Relaxed structures: Fm-3m Ag(100) on Pnma TaVO5(100)

10 cells of Ag(100) on 2 of TaVO5(100), with [011] along [010]; the film is strained by −3.7% and −4.1% in the plane and +5.0% along its normal. The learned potential PET-MAD placed the film on the substrate, for up to three pairs of terminations. DFT then relaxed up to 6 Å on each side of the interface, with the rest of the substrate held and the rest of the film rigid, and the same atoms of each slab alone.

The interface (Ag60O80Ta16V16), relaxed in r2SCAN+rVV10:
172
Lattice="5.5396 0 0 0 13.9023 0 0 0 50.4" pbc="T T F"
O 4.163 6.663 6.78
O 4.163 13.614 6.78
V 4.144 0.295 8.239
V 4.144 7.246 8.239
O 2.696 1.305 8.437
O 2.696 8.257 8.437
O 0.03 1.33 8.465
O 0.03 8.281 8.465
O 4.145 5.915 9.408
O 4.145 12.866 9.408
Ta 1.382 2.151 9.544
Ta 1.382 9.102 9.544
O 2.739 3.493 9.949
O 2.739 10.444 9.949
O 0.051 3.513 9.967
O 0.051 10.465 9.967
Ta 4.153 4.487 10.702
Ta 4.153 11.439 10.702
O 1.392 1.106 11.047
O 1.392 8.057 11.047
O 2.74 5.681 11.697
O 5.529 5.711 11.706
O 2.74 12.632 11.697
O 5.529 12.662 11.706
V 1.376 6.563 12.015
V 1.376 13.514 12.015
O 4.152 3.55 12.485
O 4.152 10.501 12.485
O 1.385 0.178 13.609
O 1.385 7.129 13.609
V 4.155 3.281 14.194
V 4.155 10.232 14.194
O 0.007 2.395 14.582
O 2.763 2.395 14.582
O 0.007 9.347 14.582
O 2.763 9.347 14.582
O 4.155 4.744 15.078
O 4.155 11.696 15.078
Ta 1.385 1.099 15.338
Ta 1.385 8.05 15.338
O 0 0 16.031
O 2.77 0 16.031
O 0 6.951 16.031
O 2.77 6.951 16.031
Ta 4.155 5.852 16.725
Ta 4.155 12.804 16.725
O 1.385 2.207 16.984
O 1.385 9.158 16.984
O 2.777 4.556 17.48
O 5.533 4.556 17.48
O 2.777 11.507 17.48
O 5.533 11.507 17.48
V 1.385 3.67 17.869
V 1.385 10.622 17.869
O 4.155 6.773 18.454
O 4.155 13.724 18.454
O 1.385 3.298 19.552
O 1.385 10.249 19.552
V 4.155 0.195 20.137
V 4.155 7.146 20.137
O 0.007 1.08 20.525
O 2.763 1.08 20.525
O 0.007 8.031 20.525
O 2.763 8.031 20.525
O 4.155 5.682 21.021
O 4.155 12.634 21.021
Ta 1.385 2.377 21.281
Ta 1.385 9.328 21.281
O 0 3.476 21.974
O 2.77 3.476 21.974
O 0 10.427 21.974
O 2.77 10.427 21.974
Ta 4.155 4.574 22.668
Ta 4.155 11.526 22.668
O 1.385 1.269 22.927
O 1.385 8.22 22.927
O 2.777 5.871 23.423
O 5.533 5.871 23.423
O 2.777 12.822 23.423
O 5.533 12.822 23.423
V 1.385 6.756 23.812
V 1.385 13.707 23.812
O 4.155 3.654 24.397
O 4.155 10.605 24.397
O 1.37 0.136 25.537
O 1.37 7.048 25.545
V 4.047 3.185 26.019
V 4.042 10.098 26.004
O 2.576 2.437 26.317
O 2.572 9.34 26.264
O 5.331 2.195 26.44
O 5.316 9.084 26.385
O 4.125 4.73 26.936
O 4.125 11.618 26.964
Ta 1.33 1.096 27.241
Ta 1.322 8.034 27.232
O 2.84 0.19 27.995
O 2.822 7.143 28.031
O 0.016 6.962 28.128
O 0.025 13.892 28.089
Ta 4.092 5.757 28.447
Ta 4.094 12.7 28.437
O 1.262 9.522 28.542
O 1.282 2.498 28.659
O 2.652 4.875 29.46
O 2.639 11.866 29.463
O 5.32 4.752 29.617
O 5.309 11.736 29.645
V 1.274 3.837 29.74
V 1.264 10.811 29.687
O 1.384 10.125 31.175
O 1.376 3.258 31.294
Ag 5.518 1.849 32.922
Ag 2.774 1.853 32.92
Ag 2.753 4.677 32.945
Ag 5.495 4.674 32.946
Ag 2.728 13.001 32.932
Ag 5.493 12.994 32.928
Ag 2.753 7.428 32.962
Ag 5.518 7.423 32.963
Ag 2.793 10.213 33
Ag 5.497 10.205 33.006
Ag 1.359 0.484 35.046
Ag 4.129 0.489 35.045
Ag 4.136 3.257 35.039
Ag 1.366 3.257 35.069
Ag 1.361 6.035 35.067
Ag 4.13 6.03 35.068
Ag 1.369 8.816 35.093
Ag 4.138 8.819 35.079
Ag 1.359 11.611 35.079
Ag 4.129 11.609 35.066
Ag 2.75 1.868 37.211
Ag 5.516 1.868 37.211
Ag 2.75 4.646 37.217
Ag 5.516 4.647 37.217
Ag 2.752 7.426 37.217
Ag 5.516 7.426 37.216
Ag 2.749 10.214 37.228
Ag 5.518 10.214 37.228
Ag 2.748 12.998 37.208
Ag 5.512 12.998 37.207
Ag 1.363 0.479 39.374
Ag 4.133 0.479 39.374
Ag 1.363 3.26 39.374
Ag 4.133 3.26 39.374
Ag 1.363 6.04 39.374
Ag 4.133 6.04 39.374
Ag 1.363 8.821 39.374
Ag 4.133 8.821 39.374
Ag 1.363 11.601 39.374
Ag 4.133 11.601 39.374
Ag 2.74 1.863 41.521
Ag 5.51 1.863 41.521
Ag 2.74 4.643 41.521
Ag 5.51 4.643 41.521
Ag 2.74 7.423 41.521
Ag 5.51 7.423 41.521
Ag 2.74 10.204 41.521
Ag 5.51 10.204 41.521
Ag 2.74 12.985 41.521
Ag 5.51 12.985 41.521
Ag 1.355 0.474 43.644
Ag 4.125 0.474 43.644
Ag 1.355 3.254 43.644
Ag 4.125 3.254 43.644
Ag 1.355 6.035 43.644
Ag 4.125 6.035 43.644
Ag 1.355 8.815 43.644
Ag 4.125 8.815 43.644
Ag 1.355 11.595 43.644
Ag 4.125 11.595 43.644

The strained slab of Fm-3m Ag(100) alone (Ag60), relaxed in r2SCAN+rVV10:
60
Lattice="5.5396 0 0 0 13.9023 0 0 0 24" pbc="T T F"
Ag 2.746 1.88 6.66
Ag 5.516 1.855 6.659
Ag 5.522 4.636 6.659
Ag 2.753 4.66 6.659
Ag 2.748 7.439 6.66
Ag 5.518 7.417 6.659
Ag 2.74 10.221 6.66
Ag 5.509 10.196 6.659
Ag 2.748 13.002 6.658
Ag 5.518 12.977 6.659
Ag 1.372 0.479 8.782
Ag 4.141 0.474 8.782
Ag 1.363 3.259 8.782
Ag 4.132 3.253 8.782
Ag 1.363 6.04 8.783
Ag 4.134 6.034 8.783
Ag 1.368 8.821 8.783
Ag 4.137 8.812 8.783
Ag 1.349 11.601 8.783
Ag 4.12 11.595 8.782
Ag 2.76 1.868 10.929
Ag 5.53 1.869 10.929
Ag 2.753 4.648 10.928
Ag 5.523 4.649 10.929
Ag 2.747 7.43 10.93
Ag 5.517 7.43 10.93
Ag 2.751 10.211 10.928
Ag 5.52 10.211 10.928
Ag 2.745 12.99 10.929
Ag 5.514 12.992 10.929
Ag 1.369 0.479 13.073
Ag 4.139 0.479 13.073
Ag 1.369 3.26 13.073
Ag 4.139 3.26 13.073
Ag 1.369 6.04 13.073
Ag 4.139 6.04 13.073
Ag 1.369 8.821 13.073
Ag 4.139 8.821 13.073
Ag 1.369 11.601 13.073
Ag 4.139 11.601 13.073
Ag 2.747 1.863 15.22
Ag 5.516 1.863 15.22
Ag 2.747 4.643 15.22
Ag 5.516 4.643 15.22
Ag 2.747 7.423 15.22
Ag 5.516 7.423 15.22
Ag 2.747 10.204 15.22
Ag 5.516 10.204 15.22
Ag 2.747 12.984 15.22
Ag 5.516 12.984 15.22
Ag 1.361 0.474 17.342
Ag 4.131 0.474 17.342
Ag 1.361 3.254 17.342
Ag 4.131 3.254 17.342
Ag 1.361 6.035 17.342
Ag 4.131 6.035 17.342
Ag 1.361 8.815 17.342
Ag 4.131 8.815 17.342
Ag 1.361 11.595 17.342
Ag 4.131 11.595 17.342
